Relaxed structures: P63/mmc Mg(10-11) on R-3 BaSnF6(01-12)

4 cells of Mg(10-11) on 2 of BaSnF6(01-12), with [01-1-1] along [2-1-10]; the film is strained by +0.1% and −3.7% in the plane and +1.4% along its normal. The learned potential PET-MAD placed the film on the substrate, for up to three pairs of terminations. DFT then relaxed up to 6 Å on each side of the interface, with the rest of the substrate held and the rest of the film rigid, and the same atoms of each slab alone.

The interface (Ba12F72Mg40Sn12), relaxed in r2SCAN+rVV10:
136
Lattice="0 7.32 0 -9.7594 0 0 0 0 44.8" pbc="T T F"
F -6.445 6.936 6.937
F -1.565 6.936 6.937
F -9.527 1.645 7.93
F -4.647 1.645 7.93
F -9.081 5.898 8.201
F -4.201 5.898 8.201
Sn -5.532 7.311 8.582
Sn -0.653 7.311 8.582
Ba -7.923 3.636 8.882
Ba -3.043 3.636 8.882
F -7.045 1.141 9.25
F -2.166 1.141 9.25
F -6.557 5.864 9.565
F -1.677 5.864 9.565
F -5.565 3.308 10.136
F -0.685 3.308 10.136
F -9.675 0.346 10.409
F -4.796 0.346 10.409
F -8.815 5.145 11.103
F -3.935 5.145 11.103
F -8.221 2.564 11.434
F -3.341 2.564 11.434
Ba -7.311 7.314 11.853
Ba -2.431 7.314 11.853
Sn -4.896 3.664 11.973
Sn -0.016 3.664 11.973
F -6.475 4.735 12.455
F -1.595 4.735 12.455
F -5.834 2.158 12.824
F -0.954 2.158 12.824
F -4.951 6.905 13.307
F -0.071 6.905 13.307
F -9.083 4.075 13.765
F -4.203 4.075 13.765
F -8.2 1.502 14.248
F -3.32 1.502 14.248
F -7.577 6.233 14.608
F -2.698 6.233 14.608
Sn -9.151 0 15.121
Sn -4.272 0 15.121
Ba -6.712 3.66 15.121
Ba -1.832 3.66 15.121
F -5.846 1.087 15.634
F -0.966 1.087 15.634
F -5.223 5.818 15.993
F -0.343 5.818 15.993
F -9.22 3.245 16.476
F -4.34 3.245 16.476
F -8.472 0.415 16.934
F -3.593 0.415 16.934
F -7.589 5.162 17.418
F -2.71 5.162 17.418
F -6.967 2.573 17.777
F -2.087 2.573 17.777
Ba -6.101 0 18.29
Ba -1.221 0 18.29
Sn -8.541 3.66 18.29
Sn -3.661 3.66 18.29
F -5.235 4.747 18.803
F -0.355 4.747 18.803
F -9.492 2.158 19.163
F -4.612 2.158 19.163
F -8.609 6.905 19.645
F -3.729 6.905 19.645
F -7.862 4.075 20.104
F -2.982 4.075 20.104
F -7.027 1.502 20.622
F -2.093 1.49 20.587
F -1.451 6.246 20.991
F -6.384 6.27 21.074
Sn -3.046 0 21.446
Sn -8.004 0.019 21.488
Ba -5.552 3.633 21.481
Ba -0.571 3.685 21.466
F -4.638 1.05 21.954
F -9.612 1.079 22.048
F -3.927 5.737 22.284
F -8.906 5.821 22.378
F -7.931 3.144 22.815
F -2.801 3.077 22.843
F -2.463 0.282 23.354
F -7.452 0.422 23.401
F -6.265 5.049 23.747
F -1.103 4.892 23.973
F -5.537 2.563 24.127
Ba -5.095 7.244 24.437
Ba -0.184 0.041 24.608
Sn -2.955 4.142 24.579
Sn -7.288 3.544 24.795
F -1.897 2.589 25.548
F -5.892 5.428 26.475
F -8.685 5.957 26.455
F -3.618 0.09 26.583
F -9.225 1.435 26.717
F -4.105 2.983 26.938
F -1.706 4.914 26.853
Mg -2.207 3.025 27.55
Mg -7.123 6.596 27.581
Mg -4.839 1.27 27.76
Mg -7.723 2.334 27.906
Mg -9.694 5.046 27.891
Mg -5.271 4.299 28.008
Mg -2.779 6.33 28.066
Mg -0.337 0.779 28.39
Mg -7.554 4.793 30.113
Mg -5.16 6.655 30.127
Mg -2.772 1.257 30.177
Mg -0.272 3.077 30.182
Mg -3.206 4.32 30.419
Mg -7.993 0.565 30.479
Mg -5.631 2.445 30.515
Mg -0.75 6.123 30.566
Mg -0.654 1.111 32.572
Mg -7.973 2.941 32.572
Mg -5.533 4.771 32.572
Mg -3.093 6.601 32.572
Mg -6.008 0.517 32.949
Mg -3.568 2.348 32.949
Mg -1.129 4.178 32.949
Mg -8.448 6.007 32.949
Mg -8.385 1.002 35.029
Mg -5.945 2.831 35.029
Mg -3.506 4.662 35.029
Mg -1.066 6.492 35.029
Mg -3.961 0.433 35.402
Mg -1.521 2.263 35.402
Mg -8.84 4.093 35.402
Mg -6.401 5.923 35.402
Mg -6.357 0.893 37.526
Mg -3.917 2.723 37.526
Mg -1.477 4.553 37.526
Mg -8.797 6.383 37.526
Mg -1.874 0.335 37.828
Mg -9.194 2.165 37.828
Mg -6.754 3.995 37.828
Mg -4.314 5.825 37.828

The strained slab of P63/mmc Mg(10-11) alone (Mg40), relaxed in r2SCAN+rVV10:
40
Lattice="0 7.32 0 -9.7594 0 0 0 0 24" pbc="T T F"
Mg -4.848 1.298 6.984
Mg -2.409 3.129 6.986
Mg -9.727 4.958 6.984
Mg -7.289 6.789 6.986
Mg -0.365 0.735 7.281
Mg -7.684 2.564 7.282
Mg -5.245 4.395 7.281
Mg -2.804 6.224 7.282
Mg -2.753 1.198 9.358
Mg -0.314 3.029 9.358
Mg -7.633 4.858 9.358
Mg -5.193 6.689 9.358
Mg -8.081 0.637 9.74
Mg -5.64 2.467 9.739
Mg -3.201 4.297 9.74
Mg -0.761 6.127 9.738
Mg -0.702 1.119 11.816
Mg -8.021 2.948 11.816
Mg -5.582 4.778 11.816
Mg -3.142 6.608 11.816
Mg -6.056 0.524 12.193
Mg -3.617 2.354 12.193
Mg -1.177 4.184 12.193
Mg -8.496 6.014 12.193
Mg -8.433 1.008 14.272
Mg -5.994 2.838 14.272
Mg -3.554 4.668 14.272
Mg -1.114 6.498 14.272
Mg -4.009 0.44 14.646
Mg -1.569 2.27 14.646
Mg -8.889 4.1 14.646
Mg -6.449 5.93 14.646
Mg -6.405 0.9 16.77
Mg -3.965 2.73 16.77
Mg -1.525 4.56 16.77
Mg -8.845 6.39 16.77
Mg -1.923 0.342 17.072
Mg -9.242 2.172 17.072
Mg -6.802 4.002 17.072
Mg -4.362 5.832 17.072
